Relaxed structures from a DFT study of an adatom of W on the S face on free-standing monolayer WSSe (Janus 2H)

They can include metastable forms and reference structures, such as a clean host or a free molecule. Learned potentials proposed many of the starting structures, and made any amorphous part.

A slab (S36Se36W37, charge +1, net moment 1 μB), relaxed in HSE06:
109
Lattice="19.3317 0 0 -9.6658 16.7417 0 0 0 19" pbc="T T F"
Se 0 2.033 7.546
Se 3.26 1.837 7.739
Se 16.072 1.837 7.739
Se 6.459 1.891 7.7
Se 9.666 1.894 7.689
Se 12.873 1.891 7.7
Se 4.847 4.676 7.749
Se 8.064 4.703 7.74
Se 11.268 4.702 7.74
Se 14.485 4.676 7.749
Se -1.615 10.197 7.741
Se 1.615 10.197 7.741
Se -3.215 12.991 7.727
Se 0 12.985 7.697
Se 3.215 12.991 7.727
Se -7.891 15.732 7.739
Se 7.892 15.732 7.739
Se -4.784 15.796 7.747
Se -1.591 15.8 7.67
Se 1.592 15.8 7.67
Se 4.784 15.796 7.747
Se -1.632 4.641 7.761
Se 1.633 4.641 7.761
Se -3.233 7.433 7.766
Se 0 7.409 7.755
Se 3.234 7.433 7.766
Se 6.469 7.485 7.791
Se 9.666 7.506 7.808
Se 12.863 7.484 7.791
Se -4.851 10.226 7.789
Se 4.851 10.226 7.789
Se -6.443 13.012 7.834
Se 6.444 13.012 7.834
Se 8.104 10.306 7.873
Se 11.228 10.306 7.873
Se 9.666 13.15 8.03
W 0 0.043 9.034
W 6.513 0.014 9.384
W 9.666 0.008 9.366
W 12.819 0.014 9.384
W 1.631 2.728 9.407
W 17.702 2.728 9.408
W 4.859 2.8 9.424
W 8.067 2.812 9.401
W 11.265 2.812 9.401
W 14.473 2.8 9.424
W 0 5.546 9.448
W -1.607 8.347 9.45
W 1.607 8.347 9.45
W -3.199 11.148 9.446
W 0 11.141 9.42
W 3.2 11.148 9.446
W -1.589 13.944 9.39
W 1.589 13.944 9.39
W 3.233 5.57 9.457
W 6.455 5.597 9.454
W 9.666 5.607 9.458
W 12.877 5.597 9.454
W 16.099 5.57 9.457
W -4.827 8.364 9.478
W 4.827 8.364 9.478
W 8.058 8.404 9.521
W 11.274 8.404 9.521
W -6.421 11.158 9.525
W 6.421 11.158 9.526
W -4.764 13.933 9.461
W 4.764 13.933 9.461
W -6.347 16.735 9.487
W 6.347 16.735 9.487
W 9.666 11.226 9.617
W -7.876 14.02 9.655
W 7.876 14.02 9.656
S 0 1.601 10.855
S 6.482 1.866 10.929
S 9.666 1.859 10.913
S 12.85 1.866 10.929
S 0 13.017 10.927
S -4.658 15.826 10.947
S -1.566 15.814 10.908
S 1.566 15.814 10.909
S 4.658 15.826 10.947
S 3.262 1.875 10.957
S 16.07 1.875 10.957
S -1.611 4.587 10.953
S 1.611 4.587 10.953
S 4.851 4.643 10.972
S 8.063 4.646 10.965
S 11.269 4.646 10.965
S 14.481 4.643 10.973
S -3.208 7.42 10.99
S 0 7.407 10.976
S 3.208 7.42 10.99
S 6.435 7.436 11.01
S 9.666 7.439 11.027
S 12.897 7.436 11.01
S -4.781 10.213 11.008
S -1.59 10.215 10.966
S 1.59 10.215 10.966
S 4.781 10.213 11.008
S -3.145 13.013 10.964
S 3.145 13.013 10.964
S 8.032 10.249 11.081
S 11.3 10.249 11.081
S -6.285 12.967 11.068
S 6.285 12.967 11.068
W 9.666 15.771 11.149
S 9.666 13.218 11.199
S -7.386 15.66 11.454
S 7.387 15.661 11.454

A slab (S36Se36W37, charge +1, net moment 5 μB), relaxed in HSE06:
109
Lattice="19.3317 0 0 -9.6658 16.7417 0 0 0 19" pbc="T T F"
Se 3.223 1.86 7.207
Se 6.442 1.862 7.184
Se 9.667 1.862 7.173
Se 12.891 1.863 7.184
Se 16.11 1.861 7.207
Se -1.612 4.644 7.198
Se 1.612 4.644 7.198
Se 4.834 4.647 7.184
Se 14.499 4.648 7.184
Se 8.055 4.651 7.173
Se 11.277 4.651 7.173
Se -3.223 7.44 7.175
Se 0 7.435 7.18
Se 3.223 7.439 7.175
Se 6.445 7.44 7.173
Se 9.666 7.441 7.173
Se 12.886 7.441 7.173
Se -4.835 10.232 7.175
Se -1.612 10.231 7.172
Se 1.612 10.231 7.172
Se 4.835 10.232 7.175
Se 8.058 10.233 7.184
Se 11.274 10.233 7.184
Se -6.45 13.024 7.198
Se -3.227 13.025 7.18
Se 0 13.023 7.172
Se 3.227 13.025 7.18
Se 6.45 13.024 7.198
Se 9.666 13.021 7.207
Se -4.838 15.816 7.198
Se -1.612 15.814 7.175
Se 1.613 15.814 7.175
Se 4.839 15.816 7.198
Se 0 1.845 7.261
Se -8.068 15.819 7.261
Se 8.069 15.82 7.261
W 3.248 0.014 8.915
W 6.453 0.002 8.879
W 9.666 0.002 8.868
W 12.88 0.002 8.879
W 16.085 0.014 8.914
W 1.637 2.806 8.914
W 4.842 2.795 8.89
W 8.059 2.793 8.871
W 11.274 2.793 8.871
W 14.491 2.796 8.891
W 17.696 2.807 8.914
W -3.227 5.588 8.879
W 0 5.585 8.888
W 3.228 5.588 8.879
W 6.448 5.583 8.871
W 9.666 5.581 8.867
W 12.884 5.583 8.871
W -4.834 8.371 8.868
W -1.612 8.373 8.869
W 1.612 8.373 8.869
W 4.834 8.37 8.868
W 8.055 8.367 8.871
W 11.276 8.367 8.871
W -6.441 11.154 8.879
W -3.221 11.16 8.869
W 0 11.162 8.865
W 3.221 11.16 8.869
W 6.441 11.153 8.88
W 9.665 11.151 8.891
W 8.054 13.922 8.914
W 11.278 13.922 8.915
W -4.83 13.95 8.888
W -1.609 13.952 8.869
W 1.609 13.952 8.869
W 4.83 13.95 8.888
W 0.001 0 8.962
S 3.249 1.876 10.436
S 6.461 1.864 10.406
S 9.667 1.861 10.397
S 12.873 1.864 10.406
S 16.084 1.876 10.436
S -1.624 4.684 10.42
S 1.624 4.683 10.42
S 4.844 4.663 10.406
S 8.059 4.653 10.397
S 11.273 4.653 10.396
S 14.488 4.664 10.406
S 6.445 7.441 10.397
S 9.666 7.437 10.397
S 12.887 7.441 10.397
S -3.225 7.451 10.399
S 0 7.453 10.4
S 3.225 7.451 10.399
S -4.826 10.224 10.399
S -1.609 10.233 10.394
S 1.609 10.233 10.394
S 4.826 10.224 10.399
S 8.049 10.216 10.407
S 11.282 10.216 10.406
S -6.422 12.995 10.42
S -3.212 13.016 10.4
S 0 13.02 10.394
S 3.212 13.016 10.401
S 6.423 12.994 10.42
S 9.666 12.991 10.436
S -4.798 15.807 10.42
S -1.601 15.81 10.399
S 1.602 15.81 10.399
S 4.799 15.807 10.42
S 0 1.97 10.487
S -7.961 15.757 10.488
S 7.962 15.758 10.487
W 0.003 0.002 11.828

A slab (S36Se36W37), relaxed in HSE06:
109
Lattice="19.3317 0 0 -9.6658 16.7417 0 0 0 19" pbc="T T F"
Se 0 2.087 7.529
Se 6.461 1.889 7.747
Se 9.666 1.895 7.738
Se 12.871 1.889 7.747
Se 0 12.985 7.742
Se -1.59 15.799 7.719
Se 1.591 15.799 7.719
Se 3.266 1.83 7.773
Se 16.065 1.83 7.773
Se -1.64 4.656 7.785
Se 1.64 4.656 7.785
Se 4.851 4.677 7.788
Se 8.066 4.704 7.789
Se 11.267 4.704 7.789
Se 14.481 4.678 7.788
Se -3.236 7.438 7.804
Se 0 7.417 7.787
Se 3.236 7.438 7.804
Se 6.472 7.489 7.839
Se 12.86 7.489 7.839
Se -4.85 10.225 7.838
Se -1.615 10.199 7.782
Se 1.615 10.199 7.782
Se 4.85 10.225 7.838
Se -3.211 12.99 7.775
Se 3.211 12.99 7.775
Se -7.885 15.723 7.803
Se 7.886 15.723 7.803
Se -4.779 15.791 7.797
Se 4.78 15.791 7.797
Se 9.666 7.511 7.861
Se 8.105 10.316 7.932
Se 11.227 10.316 7.932
Se -6.436 13.006 7.887
Se 6.437 13.005 7.887
Se 9.666 13.182 8.114
W 0 0.109 9.031
W 6.516 0.011 9.432
W 9.666 0.008 9.414
W 12.816 0.012 9.432
W 1.622 2.739 9.418
W 17.71 2.739 9.418
W 8.066 2.813 9.449
W 11.266 2.813 9.449
W -1.584 13.941 9.437
W 1.585 13.941 9.437
W 4.857 2.803 9.462
W 14.475 2.803 9.462
W 0 5.552 9.471
W 3.234 5.574 9.491
W 6.454 5.598 9.499
W 9.666 5.609 9.507
W 12.878 5.599 9.499
W 16.098 5.575 9.491
W -1.605 8.347 9.487
W 1.606 8.347 9.487
W -4.822 8.362 9.522
W 4.823 8.362 9.522
W -3.193 11.145 9.492
W 0 11.139 9.462
W 3.194 11.144 9.492
W -4.753 13.923 9.515
W 4.753 13.923 9.515
W -6.335 16.735 9.533
W 6.335 16.735 9.533
W 8.057 8.407 9.572
W 11.275 8.407 9.572
W -6.409 11.153 9.581
W 6.409 11.153 9.581
W 9.666 11.238 9.675
W -7.826 14.002 9.742
W 7.826 14.002 9.742
S 0 1.608 10.869
S 3.247 1.883 10.987
S 6.476 1.867 10.972
S 9.666 1.86 10.961
S 12.856 1.868 10.972
S 16.085 1.883 10.986
S -1.607 4.587 10.976
S 1.608 4.587 10.975
S 4.846 4.644 11.011
S 8.061 4.647 11.011
S 11.271 4.647 11.011
S 14.486 4.644 11.011
S -3.202 7.418 11.029
S 0 7.402 11.01
S 3.202 7.417 11.029
S -1.586 10.21 11.009
S 1.586 10.209 11.009
S -3.132 13.007 11.013
S 0 13.012 10.973
S 3.132 13.007 11.013
S -4.654 15.824 10.997
S -1.564 15.812 10.956
S 1.565 15.812 10.956
S 4.654 15.824 10.997
S 6.431 7.435 11.056
S 9.666 7.441 11.077
S 12.901 7.435 11.056
S -4.769 10.204 11.057
S 4.769 10.203 11.057
S 8.029 10.251 11.134
S 11.303 10.251 11.134
S -6.243 12.943 11.142
S 6.243 12.943 11.142
W 9.666 15.747 11.084
S 9.666 13.217 11.246
S -7.39 15.645 11.471
S 7.391 15.645 11.471

A slab (S36Se36W37, net moment 2 μB), relaxed in HSE06:
109
Lattice="19.3317 0 0 -9.6658 16.7417 0 0 0 19" pbc="T T F"
Se 0 2.093 7.524
Se 6.454 1.885 7.732
Se 9.666 1.889 7.722
Se 12.877 1.885 7.731
Se 0 12.99 7.727
Se -1.595 15.799 7.703
Se 1.595 15.799 7.703
Se 3.257 1.827 7.761
Se 16.075 1.827 7.761
Se -1.639 4.663 7.769
Se 1.639 4.663 7.77
Se 4.847 4.672 7.771
Se 8.063 4.695 7.768
Se 11.269 4.695 7.768
Se 14.485 4.672 7.77
Se -3.235 7.44 7.784
Se 0 7.424 7.77
Se 3.235 7.44 7.784
Se 6.468 7.479 7.813
Se 9.666 7.497 7.831
Se 12.864 7.479 7.813
Se -4.849 10.226 7.811
Se -1.614 10.204 7.764
Se 1.615 10.204 7.764
Se 4.849 10.225 7.811
Se -3.216 12.993 7.756
Se 3.216 12.993 7.756
Se -7.92 15.728 7.776
Se 7.919 15.728 7.776
Se -4.796 15.794 7.781
Se 4.796 15.794 7.781
Se 8.098 10.296 7.89
Se 11.234 10.296 7.89
Se -6.439 13.006 7.851
Se 6.44 13.005 7.851
Se 9.666 13.134 8.032
W 0 0.131 9.052
W 6.506 0.009 9.416
W 9.666 0.005 9.398
W 12.826 0.009 9.415
W 1.622 2.752 9.408
W 4.851 2.798 9.448
W 8.064 2.808 9.431
W 11.268 2.808 9.431
W 14.481 2.798 9.447
W 17.709 2.752 9.408
W 0 11.144 9.445
W -1.59 13.943 9.42
W 1.59 13.943 9.42
W 0 5.561 9.456
W 3.235 5.58 9.473
W 6.453 5.593 9.477
W 9.666 5.601 9.483
W 12.879 5.593 9.477
W 16.097 5.58 9.473
W -4.825 8.364 9.498
W -1.607 8.353 9.468
W 1.607 8.353 9.469
W 4.826 8.364 9.498
W 8.056 8.398 9.54
W 11.276 8.398 9.54
W -3.199 11.147 9.471
W 3.199 11.147 9.471
W -6.415 11.154 9.547
W 6.416 11.154 9.547
W -4.769 13.926 9.489
W 4.769 13.926 9.489
W -6.362 16.723 9.517
W 6.362 16.723 9.517
W 9.666 11.216 9.632
W -7.879 13.977 9.665
W 7.879 13.977 9.665
S 0 1.677 10.881
S 9.666 1.857 10.943
S -1.57 15.811 10.94
S 1.57 15.811 10.94
S 3.24 1.876 10.971
S 6.472 1.864 10.956
S 12.86 1.864 10.956
S 16.092 1.876 10.97
S -1.611 4.602 10.962
S 1.611 4.602 10.962
S 4.844 4.643 10.993
S 8.06 4.643 10.99
S 11.272 4.643 10.99
S 14.488 4.643 10.993
S -3.206 7.425 11.009
S 0 7.412 10.993
S 3.207 7.425 11.009
S 6.433 7.433 11.03
S 9.666 7.436 11.047
S 12.899 7.433 11.03
S -4.779 10.209 11.031
S -1.59 10.215 10.99
S 1.59 10.216 10.99
S 4.78 10.209 11.031
S -3.148 13.01 10.992
S 0 13.016 10.956
S 3.148 13.01 10.992
S -4.672 15.82 10.976
S 4.672 15.82 10.976
S 8.03 10.241 11.099
S 11.302 10.241 11.099
S -6.285 12.955 11.1
S 6.285 12.955 11.1
S 9.666 13.176 11.173
W 9.666 15.892 11.15
S -7.41 15.628 11.476
S 7.411 15.628 11.475

A slab (S36Se36W37, charge -1, net moment 1 μB), relaxed in r2SCAN+rVV10:
109
Lattice="19.4011 0 0 -9.7005 16.8018 0 0 0 19" pbc="T T F"
Se 0 2.132 7.485
Se -1.602 15.856 7.74
Se 1.603 15.856 7.74
Se 3.268 1.823 7.791
Se 16.135 1.823 7.791
Se 6.476 1.886 7.768
Se 9.701 1.894 7.758
Se 12.926 1.886 7.768
Se -1.648 4.693 7.778
Se 1.649 4.694 7.778
Se 4.866 4.686 7.797
Se 8.093 4.709 7.803
Se 11.309 4.709 7.803
Se 14.536 4.685 7.797
Se -3.248 7.472 7.805
Se 0.001 7.463 7.782
Se 3.249 7.472 7.805
Se 6.494 7.508 7.847
Se 12.908 7.508 7.847
Se -1.621 10.246 7.788
Se 1.622 10.246 7.788
Se -4.868 10.263 7.848
Se 4.869 10.263 7.848
Se -3.227 13.042 7.794
Se 0.001 13.039 7.756
Se 3.228 13.042 7.794
Se -4.817 15.845 7.825
Se 4.818 15.845 7.825
Se 9.701 7.527 7.871
Se 8.129 10.342 7.942
Se 11.273 10.342 7.942
Se -6.457 13.048 7.894
Se 6.459 13.048 7.894
Se -7.961 15.78 7.87
Se 7.963 15.78 7.87
Se 9.701 13.209 8.122
W 0.001 0.219 9.098
W 9.701 0.004 9.439
W -1.602 2.781 9.417
W 1.603 2.782 9.417
W 6.531 0.006 9.459
W 12.872 0.006 9.459
W 4.864 2.809 9.479
W 8.092 2.815 9.47
W 11.311 2.815 9.47
W 14.539 2.809 9.479
W 0.001 5.594 9.467
W 3.245 5.605 9.497
W 6.473 5.612 9.512
W 9.701 5.621 9.522
W 12.929 5.612 9.512
W 16.158 5.605 9.497
W -4.837 8.39 9.532
W -1.611 8.385 9.492
W 1.612 8.385 9.492
W 4.838 8.39 9.532
W -3.205 11.184 9.507
W 0.001 11.184 9.475
W 3.206 11.184 9.507
W -4.777 13.964 9.542
W -1.59 13.99 9.459
W 1.591 13.99 9.459
W 4.779 13.964 9.542
W 8.084 8.427 9.584
W 11.319 8.427 9.584
W -6.426 11.19 9.6
W 6.428 11.19 9.6
W -6.378 16.777 9.569
W 6.379 16.777 9.569
W 9.701 11.262 9.692
W -7.845 13.997 9.777
W 7.846 13.997 9.777
S 0.001 1.728 10.922
S 3.23 1.896 10.997
S 6.488 1.872 10.997
S 9.701 1.863 10.986
S 12.914 1.872 10.997
S 16.172 1.896 10.997
S -1.607 4.629 10.983
S 1.609 4.629 10.983
S 4.853 4.661 11.025
S 8.086 4.66 11.03
S 11.316 4.66 11.03
S 14.549 4.661 11.026
S -3.209 7.449 11.041
S 0.001 7.44 11.018
S 3.21 7.449 11.041
S -1.59 10.247 11.024
S 1.591 10.247 11.025
S -3.143 13.049 11.037
S 3.144 13.049 11.037
S 0.001 13.056 10.996
W 9.701 15.756 11.033
S -4.681 15.871 11.028
S -1.573 15.865 10.983
S 1.574 15.865 10.983
S 4.682 15.871 11.028
S 6.45 7.456 11.071
S 9.701 7.461 11.092
S 12.952 7.456 11.071
S -4.782 10.232 11.075
S 4.783 10.232 11.075
S 8.055 10.272 11.152
S 11.347 10.272 11.152
S -6.254 12.967 11.188
S 6.255 12.967 11.189
S 9.701 13.201 11.251
S -7.439 15.677 11.515
S 7.441 15.677 11.515

A slab (S36Se36W37, charge -1, net moment 3 μB), relaxed in r2SCAN+rVV10:
109
Lattice="19.4011 0 0 -9.7005 16.8018 0 0 0 19" pbc="T T F"
Se 9.697 13.049 7.344
Se 6.442 1.873 7.434
Se 9.698 1.867 7.408
Se 12.952 1.871 7.425
Se 4.835 4.646 7.437
Se 14.559 4.649 7.417
Se 8.073 4.655 7.404
Se 11.318 4.655 7.397
Se 6.458 7.448 7.387
Se 9.696 7.45 7.373
Se -3.225 7.462 7.384
Se 0.004 7.455 7.412
Se 3.226 7.455 7.4
Se 12.937 7.451 7.373
Se -4.838 10.26 7.357
Se -1.608 10.269 7.374
Se 1.617 10.268 7.382
Se 4.841 10.259 7.37
Se 8.078 10.255 7.362
Se 11.317 10.255 7.355
Se -6.449 13.056 7.361
Se -3.227 13.077 7.377
Se 0.005 13.076 7.383
Se 3.237 13.077 7.386
Se 6.46 13.061 7.38
Se -8.035 15.853 7.384
Se -4.852 15.884 7.416
Se -1.618 15.878 7.4
Se 1.621 15.877 7.402
Se 4.857 15.885 7.423
Se 8.035 15.859 7.382
Se 3.184 1.884 7.514
Se 16.21 1.886 7.493
Se -1.599 4.648 7.471
Se 1.601 4.632 7.494
Se 0.002 1.803 7.673
W 11.322 13.955 9.049
W 12.925 -0.002 9.114
W 16.158 -0.001 9.147
W 8.084 2.798 9.112
W 11.315 2.799 9.106
W 14.547 2.804 9.146
W -3.246 5.631 9.112
W 3.24 5.627 9.133
W 6.467 5.599 9.106
W 9.699 5.597 9.088
W 12.93 5.601 9.092
W -4.851 8.406 9.066
W -1.617 8.418 9.086
W 1.618 8.417 9.094
W 4.85 8.406 9.082
W 8.084 8.394 9.069
W 11.316 8.394 9.062
W -6.457 11.182 9.052
W -3.23 11.201 9.065
W 0.002 11.207 9.077
W 3.234 11.202 9.076
W 6.459 11.181 9.063
W 9.701 11.189 9.055
W -4.845 13.989 9.082
W -1.612 13.999 9.084
W 1.618 14.001 9.088
W 4.85 13.995 9.091
W 8.104 13.976 9.057
W 9.702 16.563 9.121
W -3.223 16.795 9.115
W 0.002 16.799 9.101
W 4.85 2.8 9.164
W -0.004 5.638 9.16
W -6.443 16.787 9.153
W -1.645 2.868 9.254
W 1.629 2.852 9.28
S 9.702 1.862 10.636
S 8.091 4.673 10.631
S 11.313 4.675 10.624
S 14.535 4.694 10.644
S -3.248 7.509 10.618
S -0.004 7.527 10.645
S 3.244 7.509 10.634
S 6.472 7.48 10.614
S 9.703 7.473 10.602
S 12.93 7.48 10.601
S -4.849 10.268 10.593
S -1.62 10.285 10.607
S 1.618 10.287 10.613
S 4.851 10.271 10.607
S 8.087 10.262 10.589
S 11.319 10.261 10.583
S -6.465 13.029 10.589
S 6.481 13.042 10.592
S 9.709 13.037 10.602
S -3.23 13.055 10.606
S 0.001 13.065 10.615
S 3.234 13.06 10.615
S -4.812 15.832 10.644
S 4.825 15.846 10.643
S -1.604 15.853 10.631
S 1.609 15.856 10.633
S 3.259 1.844 10.723
S 6.488 1.856 10.658
S 12.916 1.864 10.651
S 16.138 1.858 10.708
S 4.863 4.69 10.662
S -1.669 4.793 10.697
S 1.65 4.785 10.711
S -7.957 15.755 10.738
S 8.004 15.812 10.744
S -0.046 2.402 11.113
W 0.055 0.232 11.656

A slab (S36Se36W37, charge -2, net moment 2 μB), relaxed in r2SCAN+rVV10:
109
Lattice="19.4011 0 0 -9.7005 16.8018 0 0 0 19" pbc="T T F"
Se -7.865 15.743 7.472
Se 3.23 7.483 7.733
Se 1.593 10.282 7.743
Se 4.835 10.264 7.733
Se 3.202 1.908 7.795
Se 6.486 1.873 7.788
Se 9.749 1.872 7.835
Se 1.611 4.695 7.824
Se 4.866 4.664 7.762
Se 8.122 4.655 7.797
Se 9.731 7.441 7.797
Se 12.955 7.424 7.835
Se -3.245 7.453 7.834
Se -0.017 7.481 7.786
Se 6.49 7.455 7.754
Se -4.854 10.25 7.789
Se 11.321 10.249 7.788
Se -1.635 10.272 7.771
Se 8.095 10.257 7.762
Se -6.452 13.022 7.751
Se -3.231 13.067 7.76
Se -0.012 13.082 7.771
Se 3.213 13.077 7.785
Se 6.441 13.06 7.824
Se 9.649 13.075 7.795
Se -4.802 15.88 7.751
Se -1.603 15.881 7.788
Se 1.624 15.886 7.834
Se 13.024 1.869 7.926
Se -0.013 2.004 7.858
Se 11.369 4.638 7.861
Se 14.594 4.589 7.926
Se -1.632 4.689 7.865
Se 7.959 15.811 7.857
Se 4.824 15.871 7.865
Se 16.297 1.793 8.11
W -9.512 16.692 9.105
W 1.621 8.433 9.449
W 4.851 8.401 9.432
W 3.209 11.182 9.449
W -8.055 14.038 9.402
W -4.848 14.001 9.443
W -6.484 16.76 9.402
W 6.478 0.003 9.48
W 4.863 2.808 9.472
W 8.096 2.798 9.502
W 6.479 5.598 9.464
W 9.718 5.591 9.514
W -0.012 5.676 9.533
W 3.268 5.653 9.454
W -4.851 8.417 9.518
W -1.616 8.436 9.493
W 8.093 8.392 9.464
W 11.326 8.392 9.502
W 6.44 11.146 9.454
W -3.241 11.212 9.473
W -0.014 11.21 9.459
W 9.7 11.187 9.472
W 12.938 11.191 9.48
W -1.63 14.004 9.473
W 1.588 13.984 9.492
W 4.78 13.975 9.533
W -0.014 16.795 9.518
W 11.342 2.787 9.571
W 1.618 2.88 9.573
W -3.218 5.64 9.585
W 12.958 5.587 9.571
W 8.015 13.961 9.573
W 3.207 16.769 9.584
W 14.608 2.767 9.675
W -1.502 3.03 9.752
W 6.326 16.588 9.752
S -8.194 15.933 10.921
S 3.251 1.827 10.978
S 6.462 1.868 11.012
S 4.861 4.68 10.992
S 8.078 4.671 11.021
S 1.693 4.813 11.019
S 3.249 7.508 10.976
S 6.463 7.471 10.978
S 9.695 7.471 11.021
S 0.026 7.555 11.024
S 4.823 10.235 10.976
S -4.85 10.298 11.024
S -1.621 10.302 11.008
S 1.603 10.276 10.987
S 8.078 10.253 10.992
S 11.314 10.273 11.012
S 6.379 12.929 11.019
S 3.171 13.003 11.023
S -6.479 13.093 10.972
S -3.253 13.08 10.997
S -0.032 13.055 11.008
S 9.745 13.074 10.977
S -4.878 15.867 10.972
S -1.643 15.854 11.024
W 18.49 0.526 11.054
S 12.928 1.837 11.137
S 9.684 1.856 11.057
S 11.315 4.669 11.079
S 14.574 4.688 11.137
S -3.228 7.544 11.06
S 12.936 7.488 11.058
S 1.554 15.826 11.06
S 16.291 1.796 11.22
S -1.604 4.902 11.188
S 4.654 15.741 11.187
S 0.15 2.514 11.528
S 7.598 15.416 11.528

A slab (S36Se36W37), relaxed in r2SCAN+rVV10:
109
Lattice="19.4011 0 0 -9.7005 16.8018 0 0 0 19" pbc="T T F"
Se -8.003 15.807 6.784
Se 4.77 15.807 6.784
Se 8.084 15.908 6.846
Se 0.011 1.906 6.852
Se 3.24 1.888 6.879
Se 6.472 1.882 6.89
Se 9.697 1.881 6.891
Se 12.929 1.888 6.879
Se 16.158 1.907 6.852
Se -1.616 4.67 6.928
Se 1.629 4.664 6.933
Se 4.855 4.689 6.921
Se 8.085 4.693 6.919
Se 11.314 4.689 6.921
Se 14.54 4.664 6.933
Se -3.237 7.454 6.936
Se 0.005 7.454 6.936
Se 3.243 7.474 6.939
Se 6.473 7.491 6.94
Se 9.696 7.491 6.94
Se 12.926 7.474 6.939
Se -1.616 10.244 6.919
Se -4.853 10.251 6.922
Se 1.621 10.251 6.922
Se 4.869 10.285 6.936
Se 8.084 10.295 6.946
Se 11.299 10.285 6.936
Se -6.46 13.041 6.893
Se -3.227 13.044 6.89
Se -0.005 13.044 6.89
Se 3.228 13.041 6.893
Se 6.512 13.109 6.933
Se 9.657 13.109 6.933
Se -4.818 15.856 6.864
Se -1.616 15.861 6.878
Se 1.586 15.856 6.864
W 0.104 0.006 8.469
W 16.065 0.006 8.468
W -6.445 16.797 8.54
W 3.212 16.797 8.54
W 6.475 -0.001 8.576
W 9.694 -0.001 8.576
W 1.62 2.768 8.598
W 4.855 2.803 8.595
W 8.084 2.808 8.597
W 11.314 2.803 8.595
W 14.549 2.768 8.598
W 17.785 2.775 8.593
W 0.004 5.583 8.631
W 3.24 5.601 8.632
W 6.47 5.612 8.626
W 9.699 5.612 8.626
W 12.929 5.601 8.632
W 16.165 5.583 8.631
W -1.616 8.387 8.629
W 1.619 8.395 8.632
W 4.856 8.418 8.638
W 8.084 8.424 8.642
W 11.313 8.418 8.638
W 14.55 8.395 8.632
W -6.464 11.201 8.618
W -3.231 11.192 8.609
W -0.001 11.192 8.609
W 3.232 11.201 8.618
W 6.476 11.243 8.635
W 9.693 11.243 8.635
W -8.072 14.011 8.574
W -4.84 13.996 8.577
W -1.616 13.995 8.583
W 1.608 13.996 8.577
W 4.84 14.01 8.574
W 8.084 14.151 8.637
S 3.247 1.837 10.108
S 12.922 1.837 10.108
S 6.471 1.859 10.117
S 9.698 1.859 10.117
S -1.616 4.635 10.145
S 1.623 4.631 10.147
S 14.546 4.632 10.147
S 4.857 4.657 10.148
S 8.084 4.664 10.147
S 11.312 4.657 10.149
S -4.846 10.272 10.15
S -1.616 10.265 10.145
S -6.46 13.084 10.118
S -3.231 13.072 10.121
S -0.001 13.072 10.121
S 3.228 13.084 10.118
S 6.48 13.161 10.138
S 9.689 13.162 10.138
S -8.053 15.873 10.064
S -4.847 15.869 10.095
S -1.616 15.866 10.108
S 1.614 15.869 10.095
S 4.821 15.873 10.064
S -0.059 1.79 10.176
S 16.228 1.79 10.176
S -3.234 7.453 10.16
S 0.002 7.453 10.16
S 3.239 7.469 10.163
S 6.469 7.478 10.166
S 9.7 7.478 10.166
S 12.93 7.47 10.164
S 1.613 10.272 10.15
S 4.854 10.299 10.16
S 8.084 10.306 10.169
S 11.314 10.299 10.16
W 8.084 16.644 10.411
S 8.085 15.504 12.216

A slab (S36Se36W37), relaxed in HSE06:
109
Lattice="19.3317 0 0 -9.6658 16.7417 0 0 0 19" pbc="T T F"
Se 0.013 1.9 6.846
Se 16.098 1.9 6.846
Se -7.975 15.75 6.78
Se 4.754 15.75 6.779
Se 8.055 15.849 6.846
Se 3.228 1.882 6.871
Se 6.449 1.875 6.88
Se 9.662 1.875 6.88
Se 12.883 1.882 6.871
Se 1.623 4.646 6.927
Se 14.488 4.646 6.927
Se -1.61 4.651 6.922
Se 4.837 4.673 6.912
Se 8.055 4.676 6.911
Se 11.273 4.673 6.912
Se -3.226 7.426 6.928
Se 0.005 7.426 6.928
Se 3.232 7.447 6.932
Se 12.878 7.448 6.932
Se 6.45 7.465 6.934
Se 9.661 7.465 6.934
Se -4.837 10.213 6.914
Se -1.61 10.206 6.91
Se 1.616 10.213 6.914
Se 4.853 10.248 6.93
Se 11.257 10.248 6.93
Se 8.055 10.258 6.941
Se -6.438 12.993 6.884
Se -3.216 12.996 6.88
Se -0.005 12.996 6.88
Se 3.217 12.993 6.884
Se 6.491 13.063 6.931
Se 9.62 13.063 6.931
Se -4.801 15.798 6.854
Se -1.61 15.803 6.867
Se 1.58 15.798 6.854
W 0.104 0.007 8.461
W 16.007 0.007 8.46
W -6.418 16.737 8.527
W 3.198 16.737 8.527
W 6.452 -0.001 8.56
W 9.658 -0.001 8.56
W 1.616 2.757 8.588
W 4.839 2.793 8.582
W 8.055 2.797 8.582
W 11.272 2.793 8.582
W 14.495 2.757 8.588
W 17.721 2.762 8.583
W 0.003 5.561 8.62
W 3.229 5.58 8.62
W 6.447 5.591 8.614
W 9.664 5.591 8.614
W 12.882 5.58 8.62
W 16.107 5.562 8.62
W -1.611 8.356 8.616
W 1.612 8.364 8.621
W 4.839 8.387 8.627
W 8.055 8.393 8.632
W 11.272 8.387 8.627
W 14.498 8.364 8.62
W -6.441 11.161 8.606
W -3.22 11.151 8.595
W -0.001 11.151 8.595
W 3.219 11.161 8.606
W 6.453 11.202 8.626
W 9.657 11.202 8.626
W -4.822 13.945 8.563
W -1.61 13.944 8.568
W 1.602 13.945 8.563
W -8.042 13.959 8.564
W 4.821 13.959 8.564
W 8.055 14.099 8.633
S -8.019 15.817 10.049
S 4.799 15.817 10.049
S 3.239 1.829 10.092
S 12.872 1.829 10.092
S 6.448 1.851 10.099
S 9.663 1.851 10.099
S -1.611 4.617 10.13
S 1.618 4.615 10.132
S 4.841 4.639 10.133
S 8.055 4.645 10.13
S 11.27 4.639 10.132
S 14.493 4.615 10.132
S -3.222 7.426 10.145
S 0.001 7.426 10.145
S 3.227 7.442 10.148
S 12.884 7.442 10.148
S -4.828 10.235 10.134
S -1.611 10.228 10.129
S 1.607 10.235 10.134
S 4.836 10.261 10.146
S 11.275 10.261 10.146
S -6.435 13.037 10.102
S -3.219 13.026 10.103
S -0.002 13.026 10.103
S 3.214 13.037 10.102
S 6.451 13.114 10.126
S 9.659 13.114 10.126
S -4.827 15.812 10.077
S -1.61 15.809 10.089
S 1.606 15.812 10.077
S -0.057 1.782 10.16
S 16.167 1.783 10.16
S 6.446 7.45 10.151
S 9.665 7.45 10.151
S 8.055 10.268 10.157
W 8.055 16.579 10.412
S 8.053 15.458 12.221
